Relaxed surfaces of NiInSn (F-43m)

Miller indices refer to the conventional cell with roughly a = 6.1 Å. A slab's termination, or an adsorbate's site, needn't be the most stable one. Unless it was free, the lattice is the bulk crystal's, which may come from another functional.

A (111) slab (3 In, 3 Ni and 3 Sn atoms), relaxed in RPBE with the first 5 atoms held:
9
Lattice="4.4712 0 0 -2.2356 3.8722 0 0 0 23.4668" pbc="T T F"
In 2.236 1.291 5.835
Ni 0 0 6.89
Sn 0 2.581 7.707
In 0 0 9.571
Ni 0 2.581 10.483
Sn 2.236 1.291 11.432
In 0 2.581 13.283
Ni 2.236 1.291 14.124
Sn 0 0 15.056

A (111) slab with CO2H added as an adsorbate (1 C, 1 H, 9 In, 9 Ni, 2 O and 9 Sn atoms), relaxed in RPBE with the first 15 atoms held:
31
Lattice="0 7.7443 0 -6.7068 3.8722 0 0 0 23.4668" pbc="T T F"
Sn 0 0 5.936
Sn -2.236 3.872 5.936
Sn -4.471 7.744 5.936
Ni -2.236 1.291 6.869
Ni -4.471 5.163 6.869
Ni 0 5.163 6.869
In -4.471 2.581 7.705
In 0 2.581 7.705
In -2.236 6.454 7.705
Sn -2.236 1.291 9.571
Sn -4.471 5.163 9.571
Sn 0 5.163 9.571
Ni -4.471 2.581 10.483
Ni 0 2.581 10.483
Ni -2.236 6.454 10.483
In -0.009 0.005 11.425
In -2.23 3.873 11.395
In -4.47 7.739 11.396
Sn -4.54 2.621 13.204
Sn -6.695 6.378 13.235
Sn -2.166 6.478 13.234
Ni -2.232 3.864 14.07
Ni -4.462 7.742 14.071
Ni -6.656 11.583 14.457
In -2.382 9.117 15.018
In -4.333 5.227 15.082
In -6.696 8.878 15.076
C -0.196 7.846 16.369
O -1.185 8.421 16.913
O -5.993 11.189 17.264
H -6.341 11.39 18.162

A (111) slab with CO2H added as an adsorbate (1 C, 1 H, 9 In, 9 Ni, 2 O and 9 Sn atoms), relaxed in RPBE with the first 15 atoms held:
31
Lattice="0 7.7443 0 -6.7068 3.8722 0 0 0 23.4668" pbc="T T F"
In -2.236 1.291 5.835
In -4.471 5.163 5.835
In 0 5.163 5.835
Ni 0 0 6.89
Ni -2.236 3.872 6.89
Ni -4.471 7.744 6.89
Sn -4.471 2.581 7.707
Sn 0 2.581 7.707
Sn -2.236 6.454 7.707
In 0 0 9.571
In -2.236 3.872 9.571
In -4.471 7.744 9.571
Ni -4.471 2.581 10.483
Ni 0 2.581 10.483
Ni -2.236 6.454 10.483
Sn -2.227 1.288 11.412
Sn -4.49 5.152 11.363
Sn -6.704 9.044 11.412
In -4.422 2.685 13.243
In -6.592 6.444 13.243
In -2.384 6.368 13.215
Ni -2.224 1.292 14.097
Ni -6.7 9.045 14.097
Ni -4.442 5.18 14.571
Sn -0.129 7.67 14.915
Sn -2.087 3.809 15.062
Sn -4.452 7.905 15.062
C -4.755 4.999 16.45
O -5.774 4.411 16.932
O -3.886 5.501 17.381
H -4.262 5.284 18.264

A (111) slab (9 In, 9 Ni and 9 Sn atoms), relaxed in RPBE with the first 15 atoms held:
27
Lattice="0 7.7443 0 -6.7068 3.8722 0 0 0 23.4668" pbc="T T F"
Sn 0 0 5.936
Sn -2.236 3.872 5.936
Sn -4.471 7.744 5.936
Ni -2.236 1.291 6.869
Ni -4.471 5.163 6.869
Ni 0 5.163 6.869
In -4.471 2.581 7.705
In 0 2.581 7.705
In -2.236 6.454 7.705
Sn -2.236 1.291 9.571
Sn -4.471 5.163 9.571
Sn 0 5.163 9.571
Ni -4.471 2.581 10.483
Ni 0 2.581 10.483
Ni -2.236 6.454 10.483
In 0 0 11.411
In -2.235 3.872 11.408
In -4.471 7.744 11.408
Sn -4.471 2.581 13.257
Sn -6.706 6.454 13.259
Sn -2.236 6.453 13.259
Ni 0 0 14.088
Ni -2.235 3.872 14.085
Ni -4.471 7.744 14.085
In -2.234 1.29 15.144
In -4.472 5.161 15.147
In -6.705 9.037 15.147

A (111) slab with CO2H added as an adsorbate (1 C, 1 H, 9 In, 9 Ni, 2 O and 9 Sn atoms), relaxed in RPBE with the first 15 atoms held:
31
Lattice="0 7.7443 0 -6.7068 3.8722 0 0 0 23.4668" pbc="T T F"
Sn 0 0 5.936
Sn -2.236 3.872 5.936
Sn -4.471 7.744 5.936
Ni -2.236 1.291 6.869
Ni -4.471 5.163 6.869
Ni 0 5.163 6.869
In -4.471 2.581 7.705
In 0 2.581 7.705
In -2.236 6.454 7.705
Sn -2.236 1.291 9.571
Sn -4.471 5.163 9.571
Sn 0 5.163 9.571
Ni -4.471 2.581 10.483
Ni 0 2.581 10.483
Ni -2.236 6.454 10.483
In -6.691 3.873 11.397
In -2.252 3.87 11.397
In -4.471 7.733 11.421
Sn -6.668 6.5 13.205
Sn -2.276 6.496 13.2
Sn -4.475 10.21 13.286
Ni -2.244 3.842 14.067
Ni -6.699 11.586 14.068
Ni -4.471 7.692 14.236
In -4.471 5.043 14.942
In -2.022 1.377 15.159
In -0.228 5.257 15.181
O -4.492 7.887 16.371
O -4.475 5.728 17.122
C -4.486 6.987 17.275
H -4.491 7.351 18.324

A (111) slab with CO2H added as an adsorbate (1 C, 1 H, 9 In, 9 Ni, 2 O and 9 Sn atoms), relaxed in RPBE with the first 15 atoms held:
31
Lattice="0 7.7443 0 -6.7068 3.8722 0 0 0 23.4668" pbc="T T F"
Sn 0 0 5.936
Sn -2.236 3.872 5.936
Sn -4.471 7.744 5.936
Ni -2.236 1.291 6.869
Ni -4.471 5.163 6.869
Ni 0 5.163 6.869
In -4.471 2.581 7.705
In 0 2.581 7.705
In -2.236 6.454 7.705
Sn -2.236 1.291 9.571
Sn -4.471 5.163 9.571
Sn 0 5.163 9.571
Ni -4.471 2.581 10.483
Ni 0 2.581 10.483
Ni -2.236 6.454 10.483
In -4.471 7.745 11.296
In -6.699 3.888 11.384
In -2.246 3.857 11.383
Sn -2.215 6.442 13.213
Sn -0.007 2.604 13.299
Sn -4.494 10.32 13.298
Ni -4.49 7.755 13.905
Ni -2.257 3.832 14.084
Ni -6.683 3.91 14.085
In -4.397 5.247 15.054
In -2.271 8.929 15.053
In -0.06 5.197 15.158
O -4 6.144 17.165
O -2.85 8.147 17.165
C -3.448 7.158 17.694
H -3.493 7.184 18.807
